Relaxed structures from a DFT study of these cases:
- (ethylcyclopentadienyl)(pyrrolyl)ruthenium adsorbed on a full inhibitor layer of butanethiol (bound by BuSH → C4H9S* + ½ H2; 5.7 per nm²) on bare Ru(0001)
- the reaction Ru(EtCp)(NC4H4) → C11H12NRu* + H* (by C-H scission; Ru(EtCp)(NC4H4) = (ethylcyclopentadienyl)(pyrrolyl)ruthenium) at a full inhibitor layer of butanethiol (bound by BuSH → C4H9S* + ½ H2; 5.7 per nm²) on bare Ru(0001)
- the reaction Ru(EtCp)(NC4H4) → Ru(EtCp)* + NC4H4* (Ru(EtCp)(NC4H4) = (ethylcyclopentadienyl)(pyrrolyl)ruthenium) at a full inhibitor layer of butanethiol (bound by BuSH → C4H9S* + ½ H2; 5.7 per nm²) on bare Ru(0001)
- the reaction [C4H9S]* + Ru(EtCp)(NC4H4) → EtCp* + [C4H9S]Ru(NC4H4) (Ru(EtCp)(NC4H4) = (ethylcyclopentadienyl)(pyrrolyl)ruthenium) at a full inhibitor layer of butanethiol (bound by BuSH → C4H9S* + ½ H2; 5.7 per nm²) on bare Ru(0001)
- (ethylcyclopentadienyl)(pyrrolyl)ruthenium adsorbed on a full inhibitor layer of butanethiol (bound by BuSH → C4H9S* + ½ H2; 5.7 per nm²), less one molecule per cell, on bare Ru(0001)
- the reaction Ru(EtCp)(NC4H4) → C11H12NRu* + H* (by C-H scission; Ru(EtCp)(NC4H4) = (ethylcyclopentadienyl)(pyrrolyl)ruthenium) at a full inhibitor layer of butanethiol (bound by BuSH → C4H9S* + ½ H2; 5.7 per nm²), less one molecule per cell, on bare Ru(0001)
- the reaction Ru(EtCp)(NC4H4) → Ru(EtCp)* + NC4H4* (Ru(EtCp)(NC4H4) = (ethylcyclopentadienyl)(pyrrolyl)ruthenium) at a full inhibitor layer of butanethiol (bound by BuSH → C4H9S* + ½ H2; 5.7 per nm²), less one molecule per cell, on bare Ru(0001)
- the reaction [C4H9S]* + Ru(EtCp)(NC4H4) → EtCp* + [C4H9S]Ru(NC4H4) (Ru(EtCp)(NC4H4) = (ethylcyclopentadienyl)(pyrrolyl)ruthenium) at a full inhibitor layer of butanethiol (bound by BuSH → C4H9S* + ½ H2; 5.7 per nm²), less one molecule per cell, on bare Ru(0001)

They can include metastable forms and reference structures, such as a clean host or a free molecule. Learned potentials proposed many of the starting structures, and made any amorphous part.

A molecule (C11H13NRu), relaxed in r2SCAN+rVV10:
26
C11H13NRu
Ru 0.672 -0.021 -0.474
C 1.047 -0.462 1.617
C -0.346 -0.652 1.344
C -1.474 0.074 2.006
C -2.666 0.337 1.092
C -0.447 -1.686 0.357
C 0.872 -2.12 0.021
C 1.798 -1.362 0.801
H 1.453 0.249 2.32
H -1.093 1.021 2.396
H -1.798 -0.508 2.878
H -3.449 0.875 1.627
H -3.099 -0.595 0.725
H -2.356 0.935 0.234
H -1.362 -2.069 -0.067
H 1.125 -2.888 -0.693
H 2.872 -1.456 0.779
N -0.232 1.8 -1.283
C 1.102 2.028 -1
C 1.948 1.195 -1.787
C 1.078 0.406 -2.591
C -0.243 0.807 -2.245
H 1.389 2.789 -0.291
H 3.026 1.178 -1.781
H 1.36 -0.335 -3.323
H -1.176 0.461 -2.663

A slab (C47H94NRu101S9), relaxed in r2SCAN+rVV10 with the first 50 atoms held:
252
Lattice="13.485 0 0 -6.7425 11.6784 0 0 0 32.5" pbc="T T F"
Ru 0 1.557 6
Ru 2.697 1.557 6
Ru 5.394 1.557 6
Ru 8.091 1.557 6
Ru 10.788 1.557 6
Ru -1.349 3.893 6
Ru 1.348 3.893 6
Ru 4.045 3.893 6
Ru 6.742 3.893 6
Ru 9.439 3.893 6
Ru -2.697 6.229 6
Ru 0 6.229 6
Ru 2.697 6.229 6
Ru 5.394 6.229 6
Ru 8.091 6.229 6
Ru -4.046 8.564 6
Ru -1.349 8.564 6
Ru 1.348 8.564 6
Ru 4.045 8.564 6
Ru 6.742 8.564 6
Ru -5.394 10.9 6
Ru -2.697 10.9 6
Ru 0 10.9 6
Ru 2.697 10.9 6
Ru 5.394 10.9 6
Ru 1.348 0.779 8.126
Ru 4.045 0.779 8.126
Ru 6.742 0.779 8.126
Ru 9.439 0.779 8.126
Ru 12.136 0.779 8.126
Ru 0 3.114 8.126
Ru 2.697 3.114 8.126
Ru 5.394 3.114 8.126
Ru 8.091 3.114 8.126
Ru 10.788 3.114 8.126
Ru -1.349 5.45 8.126
Ru 1.348 5.45 8.126
Ru 4.045 5.45 8.126
Ru 6.742 5.45 8.126
Ru 9.439 5.45 8.126
Ru -2.697 7.786 8.126
Ru 0 7.786 8.126
Ru 2.697 7.786 8.126
Ru 5.394 7.786 8.126
Ru 8.091 7.786 8.126
Ru -4.046 10.121 8.126
Ru -1.349 10.121 8.126
Ru 1.348 10.121 8.126
Ru 4.045 10.121 8.126
Ru 6.742 10.121 8.126
Ru 2.691 1.568 10.248
Ru 5.388 1.556 10.236
Ru 8.087 1.552 10.24
Ru 10.783 1.559 10.239
Ru -1.358 3.895 10.25
Ru 1.356 3.883 10.25
Ru 6.735 3.899 10.244
Ru -2.701 6.234 10.234
Ru -0.009 6.223 10.233
Ru 8.089 6.23 10.242
Ru -4.05 8.569 10.24
Ru -1.347 8.557 10.243
Ru 1.354 8.554 10.248
Ru 4.052 8.565 10.236
Ru -2.707 10.902 10.237
Ru 0.004 10.905 10.245
Ru 2.702 10.9 10.233
Ru 0.01 1.555 10.257
Ru 4.041 3.893 10.253
Ru 9.445 3.896 10.252
Ru 2.697 6.231 10.258
Ru 5.4 6.242 10.253
Ru 6.736 8.572 10.271
Ru -5.392 10.903 10.264
Ru 5.399 10.9 10.257
Ru 1.355 0.784 12.338
Ru 4.056 0.775 12.29
Ru 6.77 0.774 12.315
Ru 9.437 0.77 12.291
Ru 12.129 0.781 12.315
Ru -0.008 3.139 12.319
Ru 2.684 3.146 12.35
Ru 5.396 3.095 12.31
Ru 10.774 3.112 12.32
Ru 8.072 3.151 12.296
Ru -1.337 5.437 12.307
Ru 4.047 5.422 12.312
Ru 9.41 5.435 12.324
Ru 1.334 5.477 12.293
Ru 6.753 5.465 12.281
Ru -2.679 7.747 12.311
Ru 0.006 7.794 12.317
Ru 2.704 7.771 12.324
Ru 8.089 7.777 12.318
Ru -4.02 10.121 12.327
Ru -1.338 10.116 12.3
Ru 1.345 10.131 12.313
Ru 4.044 10.115 12.316
Ru 5.426 7.772 12.352
Ru 6.748 10.177 12.352
S -4.03 8.496 14.025
S 4.018 8.573 14.033
S 0.012 9.318 14.041
S 5.359 1.505 14.053
S 10.663 1.56 14.074
S -0.187 4.599 14.139
S 3.575 4.302 14.29
S 8.486 4.407 14.263
S -5.855 11.345 14.325
H 6.184 4.622 15.047
H 7.009 6.191 15.062
H 2.044 6.014 15.179
H 8.619 1.315 15.286
H 0.11 1.737 15.287
H -2.257 4.203 15.277
C 7.118 5.129 15.305
H 3.467 1.729 15.454
C 0.041 0.7 15.62
C 9.66 1.198 15.601
C 4.444 1.275 15.64
C -1.252 4.422 15.64
C 2.83 5.377 15.591
H 4.305 0.194 15.738
H 12.471 0.425 15.657
H 7.824 8.473 15.726
H 9.851 0.137 15.787
C -4.597 8.225 15.755
C 3.777 8.885 15.839
H 3.681 6.008 15.872
H -1.65 6.5 15.932
H 9.002 7.149 15.916
C 0.088 9.087 15.862
H 3.033 9.685 15.878
H 5.543 10.074 15.918
H 0.927 8.41 16.042
H -0.837 8.569 16.125
H -0.508 11.11 16.129
H -0.871 3.553 16.183
H 3.341 7.979 16.263
H 1.199 10.849 16.379
C -1.206 5.67 16.495
H 5.764 8.432 16.479
C 5.075 9.284 16.511
H 9.806 3.104 16.556
H 1.399 4.097 16.556
H -3.964 10.103 16.569
C 0.211 10.421 16.575
H 5.197 2.98 16.685
H -0.163 5.945 16.687
C 5.147 1.894 16.827
C 9.984 2.054 16.803
C 2.363 4.566 16.785
C 7.477 4.916 16.767
H -2.81 8.795 16.809
C -3.878 9.038 16.809
H 1.787 0.749 16.868
H 6.182 1.539 16.876
C 0.73 0.472 16.955
H 3.066 3.746 16.966
H 7.511 3.842 16.98
H 8.49 5.294 16.953
H 11.041 1.961 17.068
H -6.023 11.079 17.188
H 6.456 6.667 17.461
H 5.499 5.204 17.568
H -3.012 5.421 17.643
H 8.061 1.758 17.708
C 6.51 5.604 17.72
C -1.933 5.478 17.826
H 1.658 6.306 17.846
H 0.12 2.317 17.885
C 9.114 1.663 17.994
H 3.373 1.853 18.031
C 2.265 5.415 18.049
C 4.877 9.743 17.957
H 4.12 10.537 17.983
C 0.089 1.243 18.107
C 4.423 1.561 18.127
H 7.925 8.956 18.142
C -0.03 10.324 18.079
H 9.271 0.602 18.225
H 12.517 0.971 18.191
C -4.483 8.754 18.184
H 4.422 0.474 18.265
H -1.654 4.512 18.263
H 3.265 5.787 18.301
H -1.044 9.948 18.253
H 5.798 10.212 18.316
H -1.801 7.573 18.363
H -4.386 7.683 18.4
H 0.955 8.419 18.436
H -0.004 11.335 18.502
H 3.59 8.1 18.589
H 1.996 9.823 18.654
C -1.626 6.594 18.815
C 0.981 9.448 18.802
C 4.496 8.618 18.911
H 9.329 3.576 18.984
H 0.666 4.319 19.018
H 5.297 7.877 18.966
H -0.578 6.56 19.124
H -3.911 10.635 19.089
C 9.402 2.512 19.223
H 4.956 3.332 19.249
C 1.684 4.654 19.231
C 6.924 5.451 19.178
C 5.029 2.246 19.341
C -3.856 9.567 19.307
C 0.765 0.971 19.442
H 1.825 1.235 19.418
H 6.09 1.996 19.447
H 7.899 5.915 19.355
H -2.804 9.308 19.446
H 2.28 3.765 19.456
H 7.01 4.398 19.452
H 10.406 2.311 19.599
H -2.243 6.527 19.714
H -6.047 11.587 19.69
H 6.205 5.916 19.857
H 4.319 8.995 19.919
H 0.791 9.416 19.878
H 8.702 2.303 20.037
H 1.653 5.272 20.132
H 0.291 1.531 20.25
H 4.522 1.954 20.264
H -4.367 9.393 20.257
H 2.43 11.675 20.408
N 11.274 0.077 20.832
H -1.409 2.926 20.833
C 3.233 11.322 21.035
H -0.633 4.5 21.08
H -2.376 4.335 21.267
C -1.42 3.835 21.437
C 5.298 11.082 21.764
H 6.367 11.225 21.8
C 3.167 10.363 22.086
H 9.342 3.201 22.391
H 2.287 9.85 22.438
C 4.501 10.21 22.559
Ru 10.614 0.618 22.852
C -1.215 3.498 22.908
H -0.245 3.011 23.047
C 9.812 2.615 23.167
H 4.844 9.556 23.345
C 11.208 2.624 23.497
H -1.176 4.425 23.494
H 8.093 1.466 24.027
C 9.148 1.693 24.03
C 11.392 1.697 24.57
C 10.128 1.116 24.896
H 12.335 1.477 25.047
H 9.943 0.384 25.667

A slab (C47H94NRu101S9), relaxed in r2SCAN+rVV10 with the first 50 atoms held:
252
Lattice="13.485 0 0 -6.7425 11.6784 0 0 0 32.5" pbc="T T F"
Ru 0 1.557 6
Ru 2.697 1.557 6
Ru 5.394 1.557 6
Ru 8.091 1.557 6
Ru 10.788 1.557 6
Ru -1.349 3.893 6
Ru 1.348 3.893 6
Ru 4.045 3.893 6
Ru 6.742 3.893 6
Ru 9.439 3.893 6
Ru -2.697 6.229 6
Ru 0 6.229 6
Ru 2.697 6.229 6
Ru 5.394 6.229 6
Ru 8.091 6.229 6
Ru -4.046 8.564 6
Ru -1.349 8.564 6
Ru 1.348 8.564 6
Ru 4.045 8.564 6
Ru 6.742 8.564 6
Ru -5.394 10.9 6
Ru -2.697 10.9 6
Ru 0 10.9 6
Ru 2.697 10.9 6
Ru 5.394 10.9 6
Ru 1.348 0.779 8.126
Ru 4.045 0.779 8.126
Ru 6.742 0.779 8.126
Ru 9.439 0.779 8.126
Ru 12.136 0.779 8.126
Ru 0 3.114 8.126
Ru 2.697 3.114 8.126
Ru 5.394 3.114 8.126
Ru 8.091 3.114 8.126
Ru 10.788 3.114 8.126
Ru -1.349 5.45 8.126
Ru 1.348 5.45 8.126
Ru 4.045 5.45 8.126
Ru 6.742 5.45 8.126
Ru 9.439 5.45 8.126
Ru -2.697 7.786 8.126
Ru 0 7.786 8.126
Ru 2.697 7.786 8.126
Ru 5.394 7.786 8.126
Ru 8.091 7.786 8.126
Ru -4.046 10.121 8.126
Ru -1.349 10.121 8.126
Ru 1.348 10.121 8.126
Ru 4.045 10.121 8.126
Ru 6.742 10.121 8.126
Ru 2.691 1.569 10.248
Ru 5.388 1.556 10.236
Ru 8.087 1.552 10.239
Ru 10.783 1.559 10.239
Ru -1.358 3.895 10.248
Ru 1.356 3.883 10.249
Ru 6.735 3.9 10.244
Ru -2.701 6.234 10.233
Ru -0.009 6.223 10.232
Ru 8.09 6.23 10.242
Ru -4.05 8.569 10.24
Ru -1.346 8.557 10.243
Ru 1.355 8.554 10.249
Ru 4.052 8.564 10.236
Ru -2.707 10.902 10.238
Ru 0.004 10.904 10.245
Ru 2.702 10.899 10.233
Ru 0.01 1.555 10.257
Ru 4.041 3.893 10.255
Ru 9.445 3.896 10.252
Ru 2.698 6.231 10.259
Ru 5.399 6.241 10.254
Ru 6.736 8.571 10.27
Ru -5.392 10.903 10.264
Ru 5.398 10.9 10.258
Ru 1.354 0.784 12.339
Ru 4.055 0.775 12.291
Ru 6.771 0.773 12.314
Ru 9.434 0.769 12.29
Ru 12.128 0.781 12.314
Ru -0.007 3.138 12.317
Ru 5.397 3.096 12.31
Ru 10.775 3.112 12.319
Ru 8.073 3.152 12.296
Ru -1.337 5.437 12.305
Ru 4.047 5.422 12.315
Ru 9.41 5.435 12.325
Ru 1.334 5.478 12.294
Ru 6.753 5.465 12.281
Ru -2.679 7.747 12.309
Ru 0.006 7.796 12.319
Ru 2.703 7.771 12.326
Ru 8.089 7.777 12.318
Ru -4.02 10.122 12.326
Ru -1.339 10.116 12.3
Ru 1.344 10.13 12.313
Ru 4.044 10.114 12.316
Ru 2.685 3.146 12.352
Ru 5.427 7.772 12.352
Ru 6.748 10.177 12.351
S 5.367 1.502 14.048
S -4.027 8.494 14.022
S 4.024 8.571 14.033
S 0.014 9.319 14.046
S 10.657 1.559 14.069
S -0.174 4.602 14.127
S 3.582 4.293 14.296
S 8.497 4.403 14.265
S -5.869 11.339 14.321
H 6.193 4.609 15.045
H 7.016 6.18 15.075
H 2.041 5.986 15.201
H 8.634 1.336 15.32
H -0.031 1.7 15.252
H -2.228 4.196 15.279
C 7.126 5.116 15.309
H 3.502 1.731 15.479
C -0.015 0.668 15.607
C 9.68 1.216 15.617
C 4.475 1.26 15.643
C -1.226 4.436 15.633
C 2.834 5.354 15.608
H 4.32 0.18 15.723
H 12.44 0.314 15.675
H 9.869 0.157 15.814
C -4.557 8.209 15.761
H 7.856 8.419 15.75
C 3.828 8.875 15.848
H 3.679 5.992 15.89
H -1.67 6.508 15.907
H 9.082 7.139 15.924
C 0.139 9.066 15.862
H 3.132 9.716 15.908
H 5.675 9.938 15.901
H 1.01 8.423 16.01
H -0.756 8.506 16.139
H -0.827 3.583 16.188
H -0.566 11.039 16.205
H 3.345 7.99 16.268
H 1.168 10.887 16.343
H 9.828 3.13 16.55
C -1.196 5.696 16.47
H 5.784 8.293 16.478
C 5.157 9.19 16.506
H -3.97 10.113 16.548
H 1.422 4.049 16.57
H -0.156 5.998 16.64
C 0.224 10.392 16.592
H 5.242 2.936 16.724
H 1.739 0.896 16.825
C 5.202 1.846 16.833
C 10.037 2.087 16.799
C 2.377 4.534 16.801
C 7.481 4.891 16.77
H -2.775 8.845 16.794
C -3.851 9.054 16.8
C 0.714 0.521 16.932
H 6.24 1.498 16.851
H 11.106 2.017 17.014
H 3.095 3.726 16.985
H 7.558 3.815 16.963
H 8.474 5.309 16.974
H -5.936 11.134 17.175
H 6.353 6.573 17.474
H 5.489 5.055 17.573
H -2.972 5.411 17.654
C 6.473 5.515 17.727
H 8.168 1.758 17.806
C -1.892 5.495 17.815
H -0.04 2.309 17.872
H 1.629 6.258 17.858
C 4.997 9.681 17.947
C 9.238 1.694 18.037
H 4.268 10.5 17.968
C 0.017 1.235 18.087
C 4.505 1.464 18.135
H 3.447 1.739 18.064
C 2.262 5.385 18.063
H 7.963 8.945 18.143
C 0.08 10.261 18.108
H 4.525 0.374 18.239
H 12.471 0.877 18.172
H -1.58 4.536 18.247
C -4.44 8.77 18.182
H 9.437 0.643 18.281
H 3.253 5.785 18.306
H -0.896 9.821 18.336
H 5.937 10.129 18.284
H -1.836 7.589 18.365
H -4.317 7.704 18.411
H 1.203 8.419 18.375
H 0.07 11.268 18.542
H 3.703 8.052 18.598
H 2.162 9.884 18.56
C -1.594 6.617 18.799
C 1.184 9.442 18.758
C 4.592 8.59 18.93
H 9.463 3.632 18.976
H 5.396 7.86 19.042
H 0.698 4.258 19.064
H -0.532 6.631 19.061
H -3.922 10.677 19.066
C 9.569 2.575 19.233
C 6.898 5.38 19.183
H 5.019 3.208 19.309
C 1.712 4.62 19.257
C -3.829 9.613 19.292
C 0.711 1.009 19.421
H 1.736 1.387 19.414
H 6.184 1.891 19.442
C 5.117 2.121 19.362
H 7.073 4.335 19.445
H 7.829 5.925 19.367
H -2.767 9.392 19.422
H 2.334 3.748 19.479
H 10.595 2.397 19.564
H -5.986 11.618 19.642
H -2.167 6.513 19.724
H 1.059 9.383 19.842
H 6.141 5.774 19.866
H 4.378 9.006 19.916
H 8.914 2.371 20.084
H 0.166 1.491 20.234
H 1.681 5.243 20.154
H -4.323 9.43 20.249
H 4.632 1.785 20.282
H 9.176 0.119 20.542
N 4.564 11.659 20.734
H -1.655 3.788 20.841
C 3.259 11.436 21.134
H -0.352 5.804 21.54
H -0.141 3.318 21.594
H 6.429 11.025 21.582
C 5.354 11.026 21.677
C -1.111 3.783 21.79
H 9.484 3.367 22.293
C -0.905 5.22 22.277
C 3.208 10.654 22.323
H -1.864 5.712 22.451
Ru 10.976 0.885 22.7
C 4.561 10.389 22.674
C 11.627 2.973 22.798
H 2.321 10.322 22.839
C 10.204 2.904 22.951
H -0.348 5.235 23.216
H 4.917 9.815 23.514
C -1.281 2.236 23.88
H -0.223 2.104 24.051
C 9.908 2.13 24.113
H 8.925 1.9 24.492
C 11.149 1.711 24.688
H 11.265 1.114 25.579

A slab (C43H85NRu101S8), relaxed in r2SCAN+rVV10 with the first 50 atoms held:
238
Lattice="13.485 0 0 -6.7425 11.6784 0 0 0 30" pbc="T T F"
Ru 0 1.557 6
Ru 2.697 1.557 6
Ru 5.394 1.557 6
Ru 8.091 1.557 6
Ru 10.788 1.557 6
Ru -1.349 3.893 6
Ru 1.348 3.893 6
Ru 4.045 3.893 6
Ru 6.742 3.893 6
Ru 9.439 3.893 6
Ru -2.697 6.229 6
Ru 0 6.229 6
Ru 2.697 6.229 6
Ru 5.394 6.229 6
Ru 8.091 6.229 6
Ru -4.046 8.564 6
Ru -1.349 8.564 6
Ru 1.348 8.564 6
Ru 4.045 8.564 6
Ru 6.742 8.564 6
Ru -5.394 10.9 6
Ru -2.697 10.9 6
Ru 0 10.9 6
Ru 2.697 10.9 6
Ru 5.394 10.9 6
Ru 1.348 0.779 8.126
Ru 4.045 0.779 8.126
Ru 6.742 0.779 8.126
Ru 9.439 0.779 8.126
Ru 12.136 0.779 8.126
Ru 0 3.114 8.126
Ru 2.697 3.114 8.126
Ru 5.394 3.114 8.126
Ru 8.091 3.114 8.126
Ru 10.788 3.114 8.126
Ru -1.349 5.45 8.126
Ru 1.348 5.45 8.126
Ru 4.045 5.45 8.126
Ru 6.742 5.45 8.126
Ru 9.439 5.45 8.126
Ru -2.697 7.786 8.126
Ru 0 7.786 8.126
Ru 2.697 7.786 8.126
Ru 5.394 7.786 8.126
Ru 8.091 7.786 8.126
Ru -4.046 10.121 8.126
Ru -1.349 10.121 8.126
Ru 1.348 10.121 8.126
Ru 4.045 10.121 8.126
Ru 6.742 10.121 8.126
Ru 5.389 1.558 10.233
Ru 8.095 1.556 10.241
Ru 10.791 1.559 10.233
Ru -1.358 3.891 10.247
Ru 6.74 3.898 10.25
Ru -2.708 6.241 10.234
Ru -0.006 6.225 10.234
Ru -4.047 8.568 10.235
Ru 4.051 8.562 10.234
Ru -5.39 10.908 10.247
Ru -2.699 10.905 10.235
Ru 0.006 10.905 10.246
Ru 2.705 10.906 10.241
Ru 0.009 1.547 10.253
Ru 2.684 1.56 10.253
Ru 1.358 3.885 10.254
Ru 4.042 3.89 10.257
Ru 9.445 3.897 10.26
Ru 2.695 6.231 10.268
Ru 5.397 6.234 10.251
Ru 8.093 6.231 10.256
Ru -1.355 8.555 10.256
Ru 1.354 8.556 10.252
Ru 6.744 8.563 10.259
Ru 5.396 10.9 10.264
Ru 1.35 0.777 12.299
Ru 4.029 0.765 12.309
Ru 6.791 0.774 12.307
Ru 9.454 0.77 12.307
Ru 0.011 3.123 12.317
Ru 5.411 3.101 12.313
Ru 10.79 3.108 12.325
Ru 8.094 3.16 12.32
Ru -1.357 5.45 12.295
Ru 4.038 5.42 12.332
Ru 9.421 5.426 12.332
Ru 1.325 5.469 12.312
Ru 6.741 5.468 12.28
Ru -2.699 7.768 12.329
Ru 0.005 7.807 12.323
Ru 2.699 7.768 12.332
Ru 5.426 7.766 12.338
Ru 8.066 7.79 12.338
Ru -4.041 10.129 12.297
Ru -1.346 10.116 12.305
Ru 1.345 10.13 12.317
Ru 4.05 10.126 12.323
Ru 6.763 10.159 12.286
Ru 12.19 0.744 12.351
Ru 2.697 3.132 12.361
S 5.402 1.475 14.005
S 4.067 8.551 14.012
S 10.788 1.504 14.056
S -0.198 4.618 14.078
S -4.066 8.626 14.072
S 0.023 9.327 14.062
S 3.584 4.237 14.31
S 8.63 4.382 14.308
H -4.3 11.464 14.757
H 6.3 4.69 14.916
H 7.169 6.24 14.94
H -5.824 10.676 15.049
C 7.223 5.185 15.231
H 2.358 6.022 15.444
H 8.916 1.056 15.453
H -2.022 4.002 15.472
C -4.846 10.873 15.507
C 9.987 0.933 15.63
C 4.831 1.277 15.739
H 3.839 1.737 15.748
H 1.559 1.923 15.694
C -1.018 4.362 15.707
H 1.642 4.427 15.703
C 2.582 4.978 15.679
C -4.12 9.557 15.694
H 3.472 11.541 15.664
C 4.183 8.554 15.85
H 5.641 10.118 15.847
H 4.714 0.198 15.875
H 0.022 1.121 15.914
H 1.019 8.219 15.914
C 0.218 8.962 15.859
H -1.707 6.356 16.046
H 6.316 8.504 15.977
H -3.065 9.695 15.954
H 4.059 7.511 16.149
H -0.458 3.565 16.203
H -0.718 8.485 16.164
H 3.321 9.13 16.202
C 5.497 9.143 16.328
C 0.978 1.328 16.408
H -4.591 8.909 16.437
H 1.477 10.621 16.373
H -0.232 10.977 16.38
C -1.039 5.631 16.529
H -0.04 6.082 16.538
H 6.775 1.554 16.625
H 5.767 2.988 16.588
C 7.431 5.034 16.73
C 0.501 10.218 16.662
C 1.696 0.031 16.762
C 5.746 1.91 16.762
H 10.164 2.719 16.8
H 9.376 5.947 16.842
C 10.438 1.661 16.878
H 7.764 4.011 16.949
H 11.528 1.62 16.976
C 3.323 4.8 16.993
H 4.231 5.416 17.007
H 3.663 3.761 17.068
H 2.663 0.256 17.226
H 6.456 5.145 17.226
H 8.05 7.043 17.18
H 0.781 1.945 17.291
C 8.407 6.021 17.35
H -5.609 11.144 17.509
C 5.56 9.304 17.849
H 8.696 1.063 17.979
H -2.472 4.905 17.967
C -1.481 5.371 17.966
C 9.783 1.053 18.115
H 2.099 6.153 18.14
H 6.559 9.654 18.124
C 5.273 1.619 18.184
H 1.56 4.489 18.176
C 2.457 5.12 18.206
H 1.561 8.131 18.202
C 0.445 9.994 18.174
H 4.855 10.087 18.156
H 3.323 11.675 18.187
H 4.221 1.913 18.275
H 5.926 7.216 18.293
H -2.967 10.294 18.333
H 5.292 0.537 18.359
H -0.803 4.641 18.425
H -2.185 7.384 18.357
H -0.528 9.561 18.435
H 4.235 7.687 18.477
H 2.538 9.557 18.531
C 5.265 8.023 18.619
C 1.559 9.101 18.702
H 0.496 10.966 18.676
C 8.555 5.774 18.844
C -1.502 6.648 18.793
H -0.507 7.1 18.829
H 8.887 4.75 19.037
H 6.046 3.418 19.115
H -0.183 0.509 19.233
H 2.161 1.84 19.157
H 7.148 2.048 19.194
C 6.095 2.334 19.247
C -3.365 9.887 19.25
H 9.269 6.456 19.304
N -4.591 9.248 19.258
C 10.15 1.774 19.402
H 9.836 2.82 19.368
H 7.595 5.902 19.354
C 3.191 4.91 19.525
H 11.231 1.765 19.566
H 3.524 3.874 19.624
H 4.078 5.545 19.585
H 5.417 8.166 19.692
H -1.824 6.467 19.821
H 1.457 8.918 19.774
C 1.727 1.371 20.026
C 0.481 0.675 20.07
H 9.675 1.311 20.27
H 5.736 2.101 20.252
H 2.553 5.138 20.381
C -2.762 9.868 20.539
C -4.783 8.825 20.562
Ru -4.665 10.976 20.598
H 7.822 8.261 20.83
H -1.802 10.281 20.808
H 5.243 10.754 21.058
C 2.298 1.325 21.334
C 0.266 0.196 21.402
C -3.677 9.181 21.387
H 3.241 1.759 21.63
C 5.786 11.179 21.908
H 11.34 1.311 22.083
C 1.399 0.603 22.181
H -3.556 8.964 22.436
H 6.075 10.34 22.547
C 11.621 0.451 22.692
H 3.965 11.625 23.014
H 1.547 0.396 23.231
H 12.132 0.826 23.581
